Relaxed surfaces of Ba3CrN3 (P63/m)

Miller indices refer to the conventional cell with roughly a = 8.3 Å, c = 5.5 Å. A slab's termination, or an adsorbate's site, needn't be the most stable one. Unless it was free, the lattice is the bulk crystal's, which may come from another functional.

A (10-11) slab with Ba4 beyond the crystal's formula (22 Ba, 6 Cr and 18 N atoms), relaxed in r2SCAN:
46
Lattice="8.3445 0 0 4.1722 9.0454 0 0 0 30.3221" pbc="T T F"
Ba 5.934 1.271 8.054
Ba 6.393 5.444 8.601
Ba 1.699 0.657 8.808
Ba 2.682 4.516 9.306
N 11.659 8.892 9.728
N 5.111 3.256 10.139
N 5.799 7.417 10.42
Cr 4.086 7.549 10.479
Ba 9.108 7.752 10.612
N 2.438 2.211 10.939
Cr 4.154 2.143 11.054
N 3.152 6.376 11.311
Ba 7.489 2.05 11.354
N 4.894 0.992 12.08
Ba 5.611 5.203 12.287
Ba 6.442 9.005 12.824
Ba 10.184 4.105 13.095
Ba 11.036 7.819 13.772
N 7.565 3.116 13.906
Ba 4.995 2.004 14.691
N 5.088 6.582 14.655
N 1.715 1.801 14.833
Cr 8.35 1.891 14.805
Cr 4.167 5.424 15.517
N 10.801 5.513 15.489
Ba 7.521 5.311 15.631
N 7.429 0.733 15.667
N 4.952 4.199 16.416
Ba 5.653 8.542 16.55
Ba 2.333 3.21 17.227
Ba 10.247 7.355 17.498
Ba 6.906 2.112 18.035
N 7.623 6.323 18.243
N 1.02 0.938 19.012
Ba 5.028 5.265 18.968
Cr 8.363 5.171 19.268
N 10.079 5.103 19.383
Ba 7.581 8.608 19.71
Cr 4.259 8.811 19.844
N 10.89 8.943 19.903
N 7.406 4.059 20.183
N 5.03 7.468 20.594
Ba 1.49 2.799 21.016
Ba 10.817 6.658 21.514
Ba 6.123 1.871 21.721
Ba 6.582 6.044 22.268

A (10-11) slab with Ba6 beyond the crystal's formula (42 Ba, 12 Cr and 36 N atoms), relaxed in r2SCAN:
90
Lattice="9.9613 0 0 2.9712 15.1546 0 0 0 30.3221" pbc="T T F"
Ba 6.621 10.277 8.033
Ba 10.63 11.493 8.602
Ba 3.991 4.121 8.707
Ba 7.798 6.265 8.784
Ba 4.244 13.922 8.778
Ba 8.256 14.508 9.288
Ba 1.766 7.158 9.466
N 6.024 8.279 9.687
N 9.541 0.48 9.906
N 8.051 11.791 10.093
Ba 7.674 2.405 10.244
N 1.797 4.525 10.398
N 5.684 5.442 10.383
N 12.116 12.789 10.438
Cr 5.127 7.057 10.49
Ba 3.881 10.16 10.649
Cr 11.545 14.408 10.557
N 6.025 13.832 10.867
N 9.476 6.333 10.975
Cr 6.669 12.244 11.023
Cr 10.21 4.79 11.112
Ba 1.528 1.739 11.202
N 10.054 14.836 11.291
N 3.703 7.435 11.374
Ba 7.978 9.153 11.367
N 9.415 3.545 11.98
N 5.942 11.123 12.088
Ba 10.024 12.124 12.324
Ba 3.678 4.685 12.369
Ba 7.388 5.434 12.792
Ba 3.916 13.092 12.804
Ba 4.529 0.064 13.026
Ba 10.971 7.61 13.187
Ba 8.21 0.831 13.697
N 2.53 2.043 13.825
Ba 4.729 8.383 13.836
N 8.977 9.571 13.933
Ba 10.4 3.897 14.642
N 11.075 13.292 14.632
Cr 1.732 0.81 14.704
Ba 6.885 11.447 14.669
N 4.607 5.697 14.767
Cr 8.184 8.348 14.832
N 5.356 14.383 14.765
N 8.81 6.752 14.858
N 6.046 0.1 15.464
Cr 9.643 13.659 15.49
N 0.287 1.155 15.555
Cr 3.163 6.042 15.618
N 2.51 7.624 15.557
Ba 4.456 2.955 15.68
N 6.752 8.715 15.69
Ba 10.943 10.56 15.653
N 8.85 12.436 16.389
N 2.365 4.809 16.497
Ba 3.137 13.624 16.486
Ba 6.646 6.021 16.625
Ba 6.856 14.397 17.135
Ba 10.327 6.789 17.296
Ba 7.468 1.418 17.53
Ba 3.949 8.914 17.518
Ba 1.217 2.168 17.953
Ba 7.803 9.883 17.998
N 11.885 10.884 18.234
N 5.441 3.307 18.342
N 4.163 14.572 18.948
N 7.773 7.171 19.031
Ba 9.849 12.854 18.955
Ba 3.367 5.114 19.12
Cr 4.646 2.062 19.21
N 5.38 0.519 19.347
Cr 11.158 9.763 19.299
N 1.841 8.175 19.455
Ba 3.985 11.847 19.673
Cr 6.282 7.599 19.765
Cr 12.7 14.95 19.832
N 9.172 1.411 19.939
N 3.098 2.327 19.924
N 5.711 9.218 19.884
Ba 7.182 4.447 20.078
N 9.776 10.216 20.229
N 5.315 6.372 20.416
N 11.803 13.728 20.635
Ba 6.099 14.849 20.856
Ba 9.571 7.499 21.034
Ba 7.058 0.587 21.538
Ba 3.622 8.085 21.545
Ba 0.903 2.731 21.615
Ba 7.198 10.514 21.72
Ba 11.206 11.73 22.289

A (10-11) slab with Ba4 beyond the crystal's formula (22 Ba, 6 Cr and 18 N atoms), relaxed in r2SCAN:
46
Lattice="8.3445 0 0 4.1722 9.0454 0 0 0 32.2153" pbc="T T F"
Ba 10.924 8.752 8.176
Ba 6.354 5.258 9.566
Ba 2.019 0.603 9.745
Ba 2.668 4.56 10.355
N 11.824 8.82 10.481
N 5.043 3.465 11.333
N 5.921 7.406 11.364
Cr 4.208 7.544 11.365
Ba 9.156 7.79 11.551
N 2.429 2.204 11.905
Ba 7.443 2.014 12.089
Cr 4.135 2.214 12.084
N 3.233 6.464 12.263
N 4.903 0.98 12.995
Ba 5.697 5.244 13.295
Ba 6.454 9.019 13.768
Ba 10.177 4.109 14.07
Ba 11.059 7.796 14.713
N 7.562 3.109 14.779
Ba 5.004 2.031 15.592
Cr 8.338 1.884 15.685
N 5.103 6.584 15.667
N 1.704 1.818 15.757
N 7.414 0.731 16.549
Cr 4.179 5.431 16.53
N 10.813 5.497 16.458
Ba 7.513 5.284 16.623
N 4.955 4.205 17.436
Ba 5.63 8.564 17.502
Ba 2.34 3.206 18.145
Ba 10.235 7.341 18.447
Ba 6.82 2.07 18.921
N 7.614 6.334 19.221
N 0.939 0.851 19.952
Cr 8.382 5.101 20.132
Ba 5.074 5.301 20.126
N 10.088 5.111 20.311
Ba 7.533 8.57 20.665
N 7.473 3.849 20.883
Cr 4.136 8.816 20.851
N 10.768 8.955 20.851
N 4.865 7.54 21.734
Ba 1.504 2.755 21.86
Ba 10.498 6.712 22.471
Ba 6.163 2.057 22.649
Ba 5.765 7.608 24.039

A (10-11) slab with Ba2 beyond the crystal's formula (20 Ba, 6 Cr and 18 N atoms), relaxed in r2SCAN:
44
Lattice="8.3445 0 0 4.1722 9.0454 0 0 0 30.3221" pbc="T T F"
Ba 6.147 1.818 8.146
Ba 1.765 0.624 8.892
Ba 2.941 4.476 9.321
N 11.573 8.961 9.668
N 5.122 3.085 10.231
Ba 9.053 7.737 10.407
Cr 4.009 7.682 10.515
N 5.709 7.701 10.662
N 2.448 2.177 11.046
Cr 4.149 2.034 11.169
N 3.111 6.376 11.183
Ba 7.493 1.979 11.459
Ba 5.686 5.28 12.044
N 4.879 0.845 12.155
Ba 6.451 8.951 12.955
Ba 10.2 4.061 13.109
Ba 11.015 7.83 13.715
N 7.57 3.08 13.943
N 5.12 6.58 14.569
Ba 5.013 2.026 14.738
N 1.698 1.797 14.931
Cr 8.335 1.88 14.891
Cr 4.182 5.434 15.431
N 10.819 5.517 15.391
Ba 7.503 5.289 15.584
N 7.396 0.735 15.753
N 4.946 4.235 16.379
Ba 5.674 8.53 16.607
Ba 2.317 3.254 17.213
Ba 10.238 7.41 17.367
N 7.637 6.47 18.167
Ba 6.831 2.035 18.278
Ba 5.024 5.336 18.863
N 1.062 0.938 19.139
Cr 8.368 5.281 19.153
N 10.069 5.138 19.276
N 10.98 8.659 19.66
Cr 4.336 8.678 19.807
Ba 7.636 8.623 19.915
N 7.395 4.23 20.091
N 5.116 7.4 20.654
Ba 9.576 2.838 21.001
Ba 10.752 6.69 21.43
Ba 6.37 5.497 22.176

A (10-11) slab with Ba2 beyond the crystal's formula (20 Ba, 6 Cr and 18 N atoms), relaxed in r2SCAN:
44
Lattice="8.3445 0 0 4.1722 9.0454 0 0 0 29.119" pbc="T T F"
Ba 1.693 0.663 8.145
Ba 6.408 5.316 8.124
Ba 2.703 4.633 8.857
N 11.92 8.922 9.217
Ba 9.373 8.043 9.62
N 5.069 3.518 9.789
N 5.96 7.376 9.785
Cr 4.262 7.567 9.952
N 2.445 2.24 10.31
Cr 4.151 2.241 10.489
Ba 7.477 2.109 10.62
N 3.239 6.441 10.753
N 4.924 1.005 11.386
Ba 5.716 5.265 11.797
Ba 6.519 9.021 12.168
Ba 10.202 4.141 12.524
Ba 11.037 7.797 13.159
N 7.582 3.153 13.258
Ba 5.009 2.034 14.01
Cr 8.36 1.901 14.132
N 5.088 6.569 14.141
N 1.726 1.82 14.189
N 10.791 5.494 14.93
N 7.428 0.745 14.978
Cr 4.157 5.414 14.987
Ba 7.508 5.281 15.109
N 4.934 4.162 15.861
Ba 5.652 8.563 15.96
Ba 2.315 3.173 16.595
Ba 10.17 7.339 16.951
Ba 6.801 2.05 17.322
N 7.593 6.31 17.733
N 0.934 0.873 18.366
Ba 5.04 5.206 18.499
Cr 8.365 5.073 18.63
N 10.072 5.075 18.809
Cr 4.082 8.793 19.167
N 7.448 3.797 19.33
N 10.729 8.985 19.334
Ba 7.316 8.317 19.499
N 4.769 7.438 19.902
Ba 1.469 2.682 20.262
Ba 6.109 1.998 20.995
Ba 10.824 6.652 20.974

A (10-11) slab with Ba2 beyond the crystal's formula (38 Ba, 12 Cr and 36 N atoms), relaxed in r2SCAN:
86
Lattice="9.9613 0 0 2.9712 15.1546 0 0 0 29.119" pbc="T T F"
Ba 10.428 11.528 8.138
Ba 4.162 13.908 8.165
Ba 7.857 6.292 8.322
Ba 2.083 6.566 8.759
Ba 8.206 14.594 8.817
N 9.455 0.565 9.193
N 6.134 8.09 9.206
Ba 4.219 9.931 9.583
N 12.059 12.894 9.748
Ba 7.482 2.533 9.754
N 8.237 12.002 9.785
Cr 11.503 14.517 9.923
Cr 5.277 6.889 10.034
N 1.662 4.4 10.062
N 5.992 5.341 10.058
N 5.933 13.803 10.252
N 9.479 6.341 10.443
Cr 6.682 12.275 10.474
Ba 1.438 1.745 10.563
Cr 10.085 4.754 10.664
N 3.74 7.257 10.719
Ba 8.026 9.224 10.669
N 10.051 14.955 10.73
N 5.901 11.063 11.393
N 9.235 3.509 11.487
Ba 3.787 4.483 11.654
Ba 10.093 12.195 11.788
Ba 3.87 13.007 12.139
Ba 7.381 5.462 12.374
Ba 4.456 0.008 12.506
Ba 11.036 7.613 12.49
Ba 8.19 0.825 13.123
N 2.491 1.991 13.222
Ba 4.733 8.383 13.155
N 9.021 9.609 13.264
Ba 10.453 3.901 14.042
Ba 6.887 11.455 14.022
Cr 1.682 0.79 14.136
N 4.631 5.664 14.113
N 11.056 13.274 14.125
Cr 8.238 8.391 14.179
N 5.265 14.343 14.186
N 8.913 6.825 14.283
N 5.943 0.027 14.836
N 2.601 7.663 14.933
Cr 9.59 13.616 14.94
N 0.263 1.188 15.006
Cr 3.213 6.063 14.983
N 6.772 8.733 14.994
Ba 4.403 2.952 15.077
Ba 10.94 10.552 15.097
N 2.403 4.861 15.897
N 8.806 12.398 15.855
Ba 6.665 6.027 15.996
Ba 3.132 13.624 15.964
Ba 10.4 6.845 16.613
Ba 6.791 14.393 16.629
Ba 7.475 1.39 16.745
Ba 3.996 9 16.98
Ba 7.735 9.812 17.331
Ba 1.107 2.369 17.465
N 5.621 3.343 17.631
N 11.927 10.944 17.726
N 7.776 7.052 18.389
Ba 9.801 12.782 18.45
N 4.126 14.75 18.4
Cr 4.771 2.098 18.455
Ba 3.456 5.107 18.556
Cr 11.145 9.732 18.645
N 5.377 0.511 18.676
N 1.933 8.204 18.867
N 8.864 1.511 19.061
N 3.232 2.452 19.057
Cr 12.55 15.118 19.085
Cr 6.324 7.49 19.196
N 9.591 10.005 19.334
Ba 7.374 4.319 19.365
N 5.768 9.113 19.371
Ba 3.647 12.076 19.536
N 5.401 6.287 19.926
N 11.694 13.917 19.913
Ba 9.621 7.413 20.302
Ba 2.812 0.287 20.36
Ba 6.998 0.56 20.797
Ba 3.704 8.099 20.954
Ba 7.4 10.479 20.981

A (10-11) slab with Ba10 beyond the crystal's formula (34 Ba, 8 Cr and 24 N atoms), relaxed in r2SCAN:
66
Lattice="9.9613 0 0 2.9712 15.1546 0 0 0 27.869" pbc="T T F"
Ba 8.149 0.764 8.051
Ba 0.968 3.258 8.93
Ba 6.694 10.313 8.98
Ba 4.83 4.148 9.17
Ba 10.624 11.621 9.536
Ba 4.265 13.851 9.731
Ba 8.042 6.368 9.78
Ba 1.9 7.016 10.312
N 9.271 0.676 10.414
Ba 8.104 14.663 10.355
N 6.122 8.278 10.629
N 8.033 11.865 11.064
N 1.598 4.359 11.184
N 5.878 5.396 11.291
Cr 5.263 7.004 11.388
N 12.107 13.015 11.362
Cr 11.487 14.618 11.375
Ba 7.417 2.618 11.526
Ba 3.908 10.069 11.533
N 5.928 13.815 11.909
Cr 6.627 12.242 11.995
Cr 10.187 4.77 12.127
N 9.576 6.372 12.052
N 3.797 7.335 12.222
Ba 1.382 1.622 12.256
Ba 8.059 9.204 12.31
N 10.095 14.983 12.305
N 5.91 11.06 12.998
N 9.414 3.582 13.096
Ba 3.689 4.61 13.064
Ba 10.007 12.294 13.197
Ba 3.827 13.032 13.756
Ba 7.43 5.517 13.85
Ba 7.426 15.12 14.019
Ba 11.029 7.605 14.113
Ba 4.849 8.343 14.672
Ba 8.196 0.872 14.805
N 2.471 1.9 14.773
N 8.946 9.577 14.871
Ba 10.503 3.86 15.613
N 4.761 5.653 15.564
Ba 6.797 11.432 15.559
N 11.059 13.302 15.647
Cr 1.698 0.712 15.742
N 5.28 14.264 15.817
Cr 8.229 8.395 15.874
N 8.928 6.822 15.96
Ba 4.468 2.863 16.343
Ba 10.947 10.567 16.335
Cr 3.369 6.018 16.494
N 2.749 7.622 16.507
Cr 9.593 13.632 16.481
N 6.006 0.086 16.578
N 0.326 1.123 16.685
N 6.823 8.771 16.805
N 8.734 12.358 17.24
N 2.613 4.806 17.455
Ba 6.752 5.973 17.514
Ba 2.995 13.62 17.557
Ba 10.591 6.785 18.138
Ba 6.814 14.268 18.089
Ba 4.231 9.015 18.333
Ba 7.055 1.334 18.699
Ba 0.956 2.224 18.939
Ba 8.162 10.323 18.889
Ba 3.736 4.718 19.818

A (10-11) slab with Ba6 beyond the crystal's formula (42 Ba, 12 Cr and 36 N atoms), relaxed in r2SCAN:
90
Lattice="9.9613 0 0 -2.9712 15.1546 0 0 0 32.2153" pbc="T T F"
Ba 9.177 1.572 7.856
Ba 2.918 1.469 8.926
Ba 3.022 14.278 9.43
Ba 6.998 13.128 9.727
Ba 3.249 5.764 9.813
N 0.138 0.855 10.198
Ba -0.104 10.269 10.34
Ba 6.417 3.226 10.407
N 3.63 8.203 10.822
Cr 8.717 0.663 11.215
N 4.257 1.567 11.162
Ba 3.836 10.839 11.244
N 4.945 14.302 11.237
Ba 0.261 3.755 11.364
N 7.928 9.167 11.622
N 1.437 6.529 11.69
Cr 2.172 8.072 11.666
N 4.422 4.413 11.966
N -2.027 12.077 11.986
N 8.076 1.963 12.129
Cr 3.632 2.897 12.065
Ba 5.797 7.548 12.204
Cr 7.187 10.554 12.246
Ba -0.844 15.05 12.227
N 1.456 9.483 12.339
N 2.208 2.71 12.991
Ba 5.906 0.245 13.112
N 5.709 10.381 13.099
Ba -0.605 7.661 13.29
Ba 5.892 13.142 13.754
Ba 2.512 5.466 13.923
Ba -0.013 11.71 14.025
Ba 6.396 4.224 14.095
Ba 9.437 1.879 14.609
Ba 3.024 9.433 14.735
N 0.144 14.527 14.744
N 6.655 7.011 14.862
N 7.28 0.163 15.507
Ba 3.232 2.127 15.559
N 0.889 7.754 15.725
Ba 6.768 9.798 15.673
Cr -1.288 14.349 15.672
Cr 5.246 6.822 15.815
N -2.08 12.836 15.769
N 4.471 5.299 15.871
N 7.414 3.003 16.344
Cr 6.639 1.48 16.4
N 1.032 10.621 16.446
N 1.035 0.548 16.491
Cr 0.24 9.108 16.544
Ba 2.146 13.658 16.542
Ba 8.653 6.175 16.656
N 4.605 8.139 16.708
N 5.23 1.291 17.353
N -1.192 8.93 17.471
Ba 5.889 14.024 17.48
Ba 2.448 6.423 17.606
Ba 5.488 4.078 18.12
Ba -1.034 11.747 18.19
Ba 9.373 2.836 18.293
Ba 3.022 10.315 18.461
Ba 2.528 0.642 18.925
Ba 5.979 8.057 19.103
N 3.204 13.076 19.116
N -0.285 5.592 19.224
N -2.503 13.974 19.876
Ba 6.088 0.754 20.012
Ba -0.203 8.407 19.988
Cr 1.727 12.903 19.97
Cr 8.253 5.405 20.15
N 3.809 6.339 20.086
N 7.463 3.889 20.249
N 0.979 11.379 20.23
Cr 9.713 0.23 20.55
N 0.487 1.773 20.525
N 0.986 14.289 20.593
Ba 1.662 4.547 20.852
Cr 3.168 7.639 21
N 3.969 9.155 20.979
Ba 5.078 12.618 20.971
N 7.628 6.736 21.053
N 8.255 0.099 21.393
Ba 5.468 5.076 21.808
Ba -0.943 13.188 21.875
N 1.785 7.447 22.017
Ba 8.636 2.538 22.403
Ba 1.916 10.329 22.488
Ba 5.892 9.179 22.785
Ba -0.994 6.833 23.289
Ba 2.708 6.731 24.36

A (10-11) slab (18 Ba, 6 Cr and 18 N atoms), relaxed in r2SCAN:
42
Lattice="8.3445 0 0 4.1722 9.0454 0 0 0 28.5591" pbc="T T F"
Ba 1.691 0.572 8.053
Ba 3.31 4.553 8.44
N 11.775 8.841 8.904
Ba 9.245 7.794 9.42
N 5.058 3.3 9.793
Cr 4.17 7.588 9.756
N 5.878 7.61 9.79
N 2.402 2.119 10.103
Ba 7.393 2.037 10.308
Cr 4.094 2.029 10.363
N 3.208 6.326 10.43
N 4.858 0.748 11.207
Ba 5.82 5.282 11.383
Ba 6.452 8.946 12.061
Ba 1.889 4.073 12.186
N 7.57 3.119 12.941
Ba 11.037 7.797 12.855
Ba 4.999 2.061 13.755
N 5.148 6.556 13.824
Cr 8.322 1.912 13.9
N 1.681 1.838 14.006
N 10.836 5.477 14.554
N 7.369 0.758 14.735
Cr 4.195 5.402 14.659
Ba 7.518 5.254 14.804
N 4.946 4.196 15.618
Ba 5.652 8.563 15.704
Ba 2.283 3.242 16.373
Ba 10.237 7.415 16.499
Ba 6.697 2.033 17.176
N 7.659 6.567 17.352
N 0.964 0.988 18.129
Cr 8.423 5.285 18.196
Ba 5.124 5.278 18.251
N 10.115 5.196 18.456
N 7.459 4.014 18.767
Cr 4.175 8.772 18.804
N 10.811 8.75 18.769
Ba 7.444 8.566 19.139
N 4.914 7.519 19.655
Ba 9.207 2.761 20.119
Ba 10.825 6.742 20.506

A (10-11) slab with Ba6 beyond the crystal's formula (18 Ba, 4 Cr and 12 N atoms), relaxed in r2SCAN:
34
Lattice="8.3445 0 0 4.1722 9.0454 0 0 0 27.869" pbc="T T F"
Ba 11.225 7.673 7.98
Ba 5.732 2.216 8.907
Ba 6.712 5.965 9.308
Ba 1.752 0.866 9.703
N 11.686 8.808 10.332
Ba 2.657 4.589 10.464
N 5.072 3.259 11.184
N 5.877 7.568 11.279
Cr 4.155 7.654 11.314
Ba 9.164 7.884 11.485
N 2.418 2.215 12.022
Cr 4.133 2.165 12.117
Ba 7.492 2.01 12.253
N 3.254 6.558 12.276
N 4.903 0.982 13.087
Ba 5.662 5.275 13.101
Ba 6.449 8.997 13.761
Ba 1.895 4.091 14.108
N 7.613 3.06 14.782
Ba 11.027 7.813 14.768
Ba 5.025 2.033 15.616
N 5.09 6.53 15.593
N 1.755 1.828 15.847
Cr 8.384 1.877 15.752
Ba 7.525 5.204 16.384
Cr 4.19 5.434 16.555
N 10.812 5.52 16.59
N 7.444 0.783 16.685
Ba 5.687 8.499 17.404
N 5.003 4.28 17.537
Ba 2.421 3.176 18.166
Ba 9.977 7.124 18.561
Ba 6.785 1.826 18.962
Ba 5.464 5.415 19.889
